Relaxed point defects in Pd6Al5 (Immm)

Each is one defect in a periodic cell, named by the atoms that it adds and removes. Nearby atoms may have rearranged, and its site needn't be the most stable one. Unless it was free, the lattice is the bulk crystal's, which may come from another functional.

One interstitial He atom (Al25HePd30), relaxed in r2SCAN with the lattice free:
56
Lattice="-6.5193 2.9138 6.5017 -13.0386 5.8275 0 -8.6764 -5.7922 0" pbc="T T T"
Pd -10.807 -4.326 2.099
Pd -10.8 -1.453 2.089
Pd -6.475 -1.457 2.099
Pd -15.15 -1.437 2.108
Al -21.68 0.032 2.134
Al -17.339 0.026 2.137
Al -12.982 0.018 2.137
Al -8.641 0.013 2.134
Al -4.303 0.005 2.123
Pd -19.52 1.497 2.089
Pd -15.171 1.482 2.108
Pd -6.472 1.474 2.103
Pd -15.172 4.363 2.103
Al -12.978 -2.865 2.166
Al -8.641 -2.891 2.181
Pd -10.816 1.445 2.174
Al -17.342 2.91 2.166
Al -12.993 2.92 2.181
Al -8.651 2.917 2.181
Pd -10.828 4.392 2.174
Al -15.16 -2.882 4.332
Al -19.498 0.048 4.3
Al -15.16 0.022 4.285
Al -10.823 -0.004 4.3
Al -23.858 2.94 4.329
Al -19.501 2.932 4.329
Al -15.16 2.927 4.332
Al -10.822 2.918 4.343
Pd -17.335 4.359 4.292
Al -19.512 5.834 4.284
Al -15.171 5.831 4.284
Pd -17.348 7.306 4.292
Pd -17.327 -1.412 4.367
Pd -13.001 -1.416 4.377
Pd -8.653 1.449 4.363
Pd -21.669 1.476 4.357
Pd -17.32 1.461 4.377
Pd -12.994 1.457 4.367
Pd -21.69 4.396 4.357
Pd -12.991 4.387 4.363
Pd -15.182 -1.405 6.484
Pd -15.139 1.449 6.484
Pd -10.822 1.438 6.484
Pd -23.79 1.484 6.484
Pd -19.514 1.465 6.484
Al -26.031 2.938 6.484
Al -21.68 2.936 6.484
Al -17.328 2.934 6.484
Al -12.963 2.913 6.484
Al -8.681 2.924 6.484
Pd -23.846 4.407 6.484
Pd -19.569 4.388 6.484
Pd -15.08 4.376 6.484
Pd -10.823 4.399 6.484
He -17.341 5.832 6.484
Pd -19.603 7.288 6.484

One interstitial H atom (Al30HPd36), relaxed in r2SCAN with the lattice free:
67
Lattice="-6.4497 -2.9264 6.4626 -6.4458 2.9258 -6.4588 0.0035 -5.9136 -12.9491" pbc="T T T"
Al -6.45 -2.989 -17.266
Pd -6.444 -4.468 -15.075
Pd -6.441 -1.51 -15.062
H -5.137 -2.969 -13.489
Pd -8.612 -4.422 -12.953
Pd -4.333 -4.451 -12.946
Pd -2.161 -4.432 -10.867
Al -8.593 -5.913 -10.817
Al -4.296 -5.92 -10.806
Pd -10.749 -4.426 -10.839
Pd -6.448 -4.444 -10.819
Al -8.587 -2.971 -10.769
Pd -6.443 -1.498 -10.81
Al -4.298 -2.976 -10.739
Al -10.706 -5.913 -8.735
Al -6.447 -5.912 -8.661
Al -2.142 -5.908 -8.68
Al -6.443 -0.022 -8.655
Pd -8.588 -7.383 -8.61
Pd -4.297 -7.377 -8.612
Pd -4.295 -4.456 -8.588
Pd -8.59 -4.446 -8.597
Al -10.734 -2.96 -8.629
Al -6.442 -2.967 -8.62
Al -2.147 -2.976 -8.629
Pd -8.592 -1.484 -8.598
Pd -4.294 -1.486 -8.59
Pd -6.45 -7.353 -6.491
Pd -6.45 -4.461 -6.479
Pd -2.152 -4.46 -6.485
Pd -10.762 -4.433 -6.461
Al -4.299 -2.967 -6.481
Al -8.58 -2.946 -6.481
Al -0.022 -2.943 -6.475
Pd -10.745 -1.473 -6.482
Pd -6.444 -1.466 -6.48
Pd -2.157 -1.464 -6.487
Pd -6.445 1.42 -6.46
Pd -8.598 -4.435 -4.37
Pd -4.301 -4.431 -4.363
Pd -8.593 -1.47 -4.362
Pd -4.296 -1.479 -4.373
Pd -8.602 1.438 -4.357
Pd -4.298 1.435 -4.356
Al -6.455 -5.901 -4.305
Al -6.447 -2.954 -4.338
Al -2.148 -2.956 -4.346
Al -10.742 -2.947 -4.331
Al -10.745 -0.021 -4.29
Al -6.448 -0.025 -4.281
Al -2.148 -0.027 -4.285
Al -8.594 -2.951 -2.203
Al -4.298 -2.95 -2.195
Al -4.293 -0.031 -2.156
Pd -6.449 -4.417 -2.138
Pd -10.744 -1.497 -2.116
Pd -6.45 -1.503 -2.105
Pd -2.146 -1.504 -2.116
Al -8.596 -0.015 -2.143
Pd -8.62 -1.511 0
Pd -4.314 -1.5 -0.004
Al -10.755 -0.005 -0.003
Al -6.482 -0.026 0.006
Al -2.144 -0.024 -0.009
Pd -6.447 -4.394 2.096
Pd -6.452 -1.486 2.124
Al -6.445 -2.948 4.32

One interstitial O atom (Al30OPd36), relaxed in r2SCAN with the lattice free:
67
Lattice="-6.491 -2.9571 6.5236 -6.37 2.984 -6.3896 0.146 -5.8849 -12.8869" pbc="T T T"
Al -6.304 -2.958 -17.178
Pd -6.23 -4.381 -15.015
Pd -6.3 -1.485 -15.021
Al -10.498 -5.641 -12.861
Pd -4.068 -4.444 -12.879
Pd -8.167 -4.353 -12.837
Pd -2.035 -4.413 -10.78
Al -4.146 -2.899 -10.818
Al -4.058 -6.03 -10.666
Al -8.434 -5.855 -10.678
Pd -6.253 -4.435 -10.659
Al -8.46 -2.947 -10.699
Pd -6.299 -1.47 -10.717
Pd -10.617 -4.414 -10.554
Pd -4.124 -4.297 -8.763
Pd -8.43 -7.365 -8.552
Al -2.193 -6 -8.613
Al -1.998 -2.928 -8.592
Pd -8.436 -1.446 -8.568
Pd -4.164 -1.444 -8.599
Al -6.302 0.046 -8.554
Al -10.57 -5.898 -8.452
Al -6.178 -5.921 -8.471
Pd -8.442 -4.417 -8.493
Al -10.606 -2.921 -8.458
Al -6.317 -2.946 -8.519
Pd -4.221 -6.053 -6.653
Pd -1.975 -4.427 -6.471
Al -4.181 -3.047 -6.458
Pd -6.194 -1.444 -6.458
Pd -6.083 1.534 -6.452
Pd -6.584 -7.4 -6.354
Pd -10.625 -4.41 -6.358
Pd -2.042 -1.456 -6.448
Pd -6.473 -4.422 -6.348
Al -12.764 -2.919 -6.336
Al -8.486 -2.819 -6.348
Pd -10.692 -1.439 -6.335
Pd -8.446 0.188 -6.153
Al -6.365 -5.911 -4.252
Al -6.35 -2.919 -4.287
Al -2.061 -2.945 -4.349
Pd -4.224 -1.449 -4.313
Al -6.489 0.056 -4.335
Pd -4.237 1.5 -4.255
Pd -8.503 -4.422 -4.207
Pd -4.231 -4.42 -4.239
Al -10.669 -2.938 -4.214
Al -10.474 0.135 -4.194
Pd -8.543 -1.569 -4.043
O -9.591 1.502 -3.155
Pd -2.05 -1.451 -2.252
Pd -6.368 -4.396 -2.089
Al -4.207 -2.919 -2.108
Pd -6.414 -1.431 -2.148
Al -4.233 -0.011 -2.128
Al -8.609 0.165 -2.14
Al -8.521 -2.967 -1.988
Pd -10.631 -1.453 -2.026
Pd -4.5 -1.513 0.031
Al -6.406 0.01 0.04
Pd -8.599 -1.421 0.073
Al -2.169 -0.225 0.055
Pd -6.367 -4.38 2.214
Al -8.587 -2.925 2.17
Pd -6.437 -1.485 2.208
Al -6.363 -2.908 4.371

One interstitial N atom (Al30NPd36), relaxed in r2SCAN with the lattice free:
67
Lattice="-6.4709 -2.9512 6.4442 -6.3769 2.9507 -6.3504 0.0934 -6.0166 -12.8475" pbc="T T T"
Al -6.263 -2.998 -17.087
Pd -6.351 -4.585 -15
Pd -6.26 -1.579 -14.869
Al -2.085 -5.972 -12.873
Pd -8.462 -4.591 -12.857
Pd -4.178 -4.469 -12.864
Al -6.222 -5.972 -12.846
Pd -6.347 -4.504 -10.762
Pd -1.999 -4.468 -10.799
Al -8.456 -6.037 -10.71
Al -4.176 -5.951 -10.699
Pd -10.576 -4.523 -10.705
Al -8.453 -3.051 -10.671
Al -4.179 -3.079 -10.728
Pd -6.257 -1.498 -10.631
Pd -8.468 -7.479 -8.569
Al -6.355 -5.989 -8.562
Al -2.052 -5.954 -8.553
Al -2.055 -3.083 -8.581
Pd -4.171 -1.69 -8.647
Pd -8.406 -1.541 -8.58
Pd -4.178 -7.452 -8.541
Al -10.625 -5.983 -8.516
Pd -4.232 -4.566 -8.481
Pd -8.503 -4.511 -8.482
Al -6.344 -3.084 -8.544
Al -10.623 -2.997 -8.477
Al -6.2 0.013 -8.451
Pd -4.169 0.226 -6.69
Pd -6.303 -7.448 -6.458
Pd -2.043 -1.518 -6.468
Pd -2.052 -4.565 -6.417
Pd -6.399 -4.537 -6.378
Al -4.146 -3.061 -6.408
Al -0.008 -3.061 -6.434
Pd -6.194 -1.626 -6.432
Pd -10.969 -1.494 -6.368
Pd -6.506 1.559 -6.351
Pd -10.616 -4.443 -6.33
Al -8.524 -2.882 -6.337
Pd -8.532 -0.293 -6.094
Al -6.347 -5.996 -4.275
Pd -8.523 -4.533 -4.295
Pd -4.233 -4.506 -4.267
Al -6.434 -2.989 -4.29
Al -2.088 -3.002 -4.336
Al -6.501 -0.079 -4.332
Al -10.537 -2.846 -4.159
Pd -4.252 -1.513 -4.229
Al -10.477 -0.16 -4.176
Pd -4.295 1.474 -4.204
Pd -8.53 1.624 -4.136
N -9.586 -1.509 -3.17
Pd -6.483 -4.441 -2.185
Al -8.695 -2.858 -2.163
Pd -2.072 -1.503 -2.205
Al -8.634 -0.171 -2.181
Al -4.203 -3.018 -2.098
Pd -6.339 -1.524 -2.145
Al -4.235 -0.015 -2.097
Pd -8.203 -1.523 0.029
Pd -4.281 -1.498 0.035
Al -10.647 -0.135 -0.002
Al -8.592 -2.95 2.109
Pd -6.456 -4.444 2.157
Pd -6.312 -1.527 2.196
Al -6.361 -2.98 4.301

One interstitial P atom (Al30PPd36), relaxed in r2SCAN with the lattice free:
67
Lattice="-6.3966 -2.9328 6.4292 -6.4802 2.9786 -6.4916 -0.0414 -5.9609 -12.9432" pbc="T T T"
Al -6.527 -3.038 -17.34
Al -8.711 -3.042 -15.151
Pd -6.526 -4.529 -15.121
Pd -6.586 -1.57 -15.136
Al -4.395 -3.066 -15.039
Al -10.844 -5.884 -12.99
Pd -8.62 -4.471 -12.973
Pd -4.376 -4.521 -12.962
Al -4.322 -5.993 -10.875
Pd -6.489 -4.48 -10.852
Pd -2.17 -4.463 -10.856
Al -8.624 -5.987 -10.829
Al -8.688 -3.018 -10.835
Al -4.371 -2.987 -10.836
Pd -6.556 -1.527 -10.825
Pd -10.763 -4.576 -10.654
Pd -4.295 -7.57 -8.861
Pd -4.308 -4.462 -8.752
Al -6.393 -5.95 -8.733
Pd -8.671 -4.478 -8.678
Al -6.509 -3.008 -8.663
Pd -8.657 -1.501 -8.667
Al -6.513 -0.046 -8.664
Pd -8.584 -7.437 -8.615
Al -10.813 -2.985 -8.638
Al -2.206 -3.008 -8.625
Pd -4.37 -1.521 -8.616
P -7.162 -6.834 -6.504
Pd -4.788 -6.241 -6.516
Pd -10.898 -4.473 -6.517
Pd -2.265 -4.545 -6.513
Pd -6.842 -4.405 -6.51
Al -4.442 -3.105 -6.514
Al -0.141 -3.046 -6.487
Al -8.815 -2.913 -6.512
Pd -10.908 -1.468 -6.539
Pd -6.565 -1.54 -6.525
Pd -2.257 -1.529 -6.493
Pd -6.502 1.375 -6.472
Al -10.81 -2.967 -4.363
Al -6.481 -2.988 -4.356
Al -2.203 -2.995 -4.351
Pd -8.645 -1.503 -4.37
Pd -4.35 -1.502 -4.418
Al -10.786 -0.078 -4.412
Pd -8.612 1.428 -4.391
Al -6.382 -5.927 -4.286
Pd -4.293 -4.459 -4.304
Pd -8.664 -4.431 -4.31
Al -6.484 -0.068 -4.329
Al -2.213 -0.056 -4.294
Pd -4.354 1.424 -4.339
Pd -6.475 -4.451 -2.163
Al -8.627 -2.968 -2.184
Al -4.317 -2.977 -2.211
Al -8.615 -0.046 -2.164
Al -4.316 -0.046 -2.178
Pd -10.768 -1.532 -2.119
Pd -6.471 -1.528 -2.146
Pd -2.156 -1.532 -2.129
Pd -8.628 -1.514 -0.003
Pd -4.357 -1.543 -0.04
Al -2.168 -0.126 -0.009
Al -6.484 -0.038 -0.025
Pd -6.485 -4.474 2.071
Pd -6.461 -1.538 2.119
Al -6.41 -3.012 4.329

One interstitial C atom (Al30CPd36), relaxed in r2SCAN with the lattice free:
67
Lattice="-6.4109 -2.9428 6.3918 -6.4109 2.9429 -6.3918 0 -6.0603 -12.8641" pbc="T T T"
Al -6.558 -3.025 -17.166
Pd -6.486 -4.587 -15.066
Al -4.28 -3.121 -14.948
Pd -6.371 -1.633 -14.823
Pd -8.547 -4.503 -12.911
Pd -4.618 -4.538 -12.894
Al -6.393 -0.102 -12.763
C -2.136 -5.592 -10.882
Al -4.124 -5.968 -10.774
Al -8.547 -6.04 -10.738
Pd -10.716 -4.576 -10.651
Pd -6.377 -4.576 -10.651
Al -8.547 -3.117 -10.686
Pd -6.398 -1.632 -10.694
Al -4.189 -3.106 -10.637
Al -2.136 -5.913 -8.84
Pd -4.197 -7.53 -8.674
Al -6.403 -6.064 -8.556
Pd -8.547 -7.534 -8.528
Pd -8.547 -4.593 -8.532
Al -10.68 -3.075 -8.502
Al -6.414 -3.075 -8.502
Al -2.136 -3.058 -8.486
Pd -8.547 -1.607 -8.539
Pd -4.282 -1.582 -8.507
Al -6.423 -0.092 -8.536
Pd -4.311 -4.576 -8.431
Pd -6.064 -7.481 -6.502
Pd -10.63 -4.574 -6.384
Pd -6.463 -4.574 -6.384
Pd -2.136 -4.57 -6.427
Al -8.547 -3.061 -6.378
Al -4.29 -3.045 -6.371
Pd -10.689 -1.541 -6.404
Pd -6.405 -1.541 -6.404
Pd -6.335 1.403 -6.366
Pd -2.136 -1.552 -6.349
Pd -8.547 -6.584 -5.74
Pd -8.547 1.126 -4.415
Pd -4.285 -4.575 -4.303
Al -2.136 -3.074 -4.275
Al -10.715 -3.029 -4.277
Al -6.379 -3.029 -4.277
Pd -8.547 -1.598 -4.256
Pd -4.239 -1.527 -4.252
Al -6.494 -6.049 -4.245
Al -10.718 -0.109 -4.25
Al -6.375 -0.109 -4.25
Al -2.136 -0.017 -4.18
Pd -4.309 1.466 -4.226
Pd -8.547 -4.392 -4.132
Pd -6.401 -4.525 -2.115
Al -4.26 -3.035 -2.144
Pd -10.691 -1.568 -2.084
Pd -6.402 -1.568 -2.084
Al -8.547 -0.064 -2.108
Al -4.292 -0.026 -2.062
Al -8.547 -3.003 -2.046
Pd -2.136 -1.543 -2.045
Pd -4.348 -1.54 0.025
Al -10.578 -0.042 0.015
Al -6.515 -0.042 0.015
Al -2.136 -0.034 0.017
Pd -8.547 -1.56 0.057
Pd -6.444 -4.47 2.14
Pd -6.374 -1.477 2.165
Al -6.39 -2.969 4.329

One interstitial B atom (Al30BPd36), relaxed in r2SCAN with the lattice free:
67
Lattice="-6.4974 -2.9146 6.4533 -6.4729 2.9071 -6.4314 0.0187 -5.8877 -12.9149" pbc="T T T"
Al -6.479 -3.069 -17.19
Al -8.636 -3.051 -15.155
Al -4.289 -3.029 -15.079
Pd -6.446 -4.451 -14.963
Pd -6.472 -1.565 -15.031
Pd -4.398 -4.464 -12.881
Pd -8.632 -4.425 -12.923
Pd -2.151 -4.512 -10.91
Al -4.288 -5.98 -10.78
Pd -10.805 -4.463 -10.795
Pd -6.485 -4.457 -10.798
Al -8.645 -2.979 -10.777
Pd -6.487 -1.51 -10.82
Al -8.637 -5.964 -10.722
Al -4.329 -3.009 -10.735
Al -2.161 -3.007 -8.652
Al -6.493 -0.025 -8.696
Al -6.5 -5.935 -8.649
Pd -4.321 -4.477 -8.583
Pd -8.64 -4.446 -8.609
Al -10.813 -2.973 -8.614
Al -6.477 -2.972 -8.622
Pd -8.649 -1.491 -8.623
Pd -4.324 -1.496 -8.603
Pd -4.354 -7.358 -8.514
Pd -8.651 -7.518 -8.367
Al -8.672 -5.884 -6.46
Pd -10.834 -4.446 -6.461
Pd -6.475 -4.442 -6.467
Pd -2.16 -4.445 -6.493
Al -4.307 -2.958 -6.505
Al -0.021 -2.95 -6.511
Al -8.657 -2.914 -6.476
Pd -10.803 -1.47 -6.496
Pd -6.504 -1.481 -6.505
Pd -2.16 -1.495 -6.475
Pd -6.226 1.327 -6.473
Pd -6.483 -7.397 -6.442
Pd -8.62 1.463 -4.936
Pd -4.362 -1.456 -4.454
Pd -4.325 -4.414 -4.379
Al -6.478 -5.908 -4.282
Pd -8.653 -4.435 -4.343
Al -10.811 -2.942 -4.342
Al -6.493 -2.935 -4.348
Al -2.172 -2.898 -4.287
Pd -8.656 -1.466 -4.324
Al -10.76 0.004 -4.279
Al -6.535 -0.007 -4.265
Pd -4.294 1.388 -4.302
Al -2.163 -0.096 -4.186
Pd -6.496 -4.403 -2.155
Al -8.656 -2.954 -2.172
Al -4.318 -2.918 -2.24
Al -8.655 0.023 -2.217
Pd -10.783 -1.498 -2.143
Pd -6.527 -1.499 -2.143
Al -4.315 -0.095 -2.138
Pd -2.152 -1.531 -1.666
B -1.448 -0.193 -0.111
Pd -8.659 -1.552 0.013
Pd -4.572 -1.552 -0.032
Al -6.585 -0.053 0.016
Al -10.707 -0.047 0.026
Pd -6.468 -4.375 2.01
Pd -6.515 -1.527 2.127
Al -6.501 -3.003 4.267

One interstitial F atom (Al30FPd36), relaxed in r2SCAN with the lattice free:
67
Lattice="-6.4354 -2.9624 6.4873 -6.437 3.0017 -6.4704 0.035 -5.8735 -12.9151" pbc="T T T"
Al -6.436 -2.9 -17.274
F -5.462 -4.233 -16.254
Pd -6.42 -1.279 -15.287
Al -8.448 -2.922 -14.991
Al -4.411 -2.93 -15.005
Pd -6.463 -3.052 -13.204
Al -6.381 -5.636 -12.98
Al -6.434 -0.052 -12.961
Pd -8.823 -4.401 -12.862
Pd -4.081 -4.376 -12.884
Al -8.661 -5.901 -10.758
Pd -10.759 -4.364 -10.767
Al -8.591 -2.918 -10.767
Al -4.287 -5.864 -10.715
Pd -6.459 -4.401 -10.689
Pd -2.144 -4.406 -10.714
Al -4.307 -2.928 -10.74
Pd -6.448 -1.436 -10.749
Pd -4.266 -7.361 -8.583
Pd -8.603 -7.331 -8.602
Al -6.421 -5.88 -8.563
Pd -8.616 -4.418 -8.602
Al -10.715 -2.9 -8.559
Al -6.436 -2.925 -8.57
Al -2.151 -2.928 -8.554
Pd -8.584 -1.43 -8.602
Pd -4.274 -1.437 -8.6
Al -6.409 0.048 -8.608
Pd -4.274 -4.406 -8.544
Pd -6.385 -7.368 -6.461
Pd -6.52 -1.443 -6.466
Pd -2.011 -1.441 -6.478
Pd -6.661 1.492 -6.464
Pd -10.651 -4.386 -6.39
Pd -6.427 -4.396 -6.44
Pd -2.284 -4.423 -6.397
Al -8.583 -2.917 -6.43
Al -4.297 -2.805 -6.377
Pd -10.739 -1.435 -6.411
Pd -4.269 0.189 -6.155
Al -6.432 -5.839 -4.374
Al -2.298 0.065 -4.356
Pd -8.577 -4.404 -4.256
Al -10.725 -2.909 -4.286
Al -6.449 -2.922 -4.298
Al -2.141 -2.935 -4.326
Pd -8.551 -1.409 -4.263
Al -6.309 0.059 -4.329
Pd -8.603 1.494 -4.266
Pd -4.294 -4.413 -4.234
Pd -4.308 -1.554 -4.045
Pd -2.12 -1.489 -2.168
Pd -10.707 -1.432 -2.169
Pd -6.431 -4.385 -2.14
Al -8.57 -2.901 -2.092
Pd -6.404 -1.423 -2.104
Al -8.514 0.079 -2.102
Al -4.289 -2.984 -2.003
Al -4.237 -0.051 -1.996
Pd -8.338 -1.423 0.004
Al -2.167 -0.012 0.028
Pd -4.37 -1.495 0.115
Al -10.79 -0.18 0.105
Pd -6.455 -4.428 2.156
Al -4.323 -2.963 2.201
Pd -6.48 -1.471 2.217
Al -6.451 -2.964 4.339
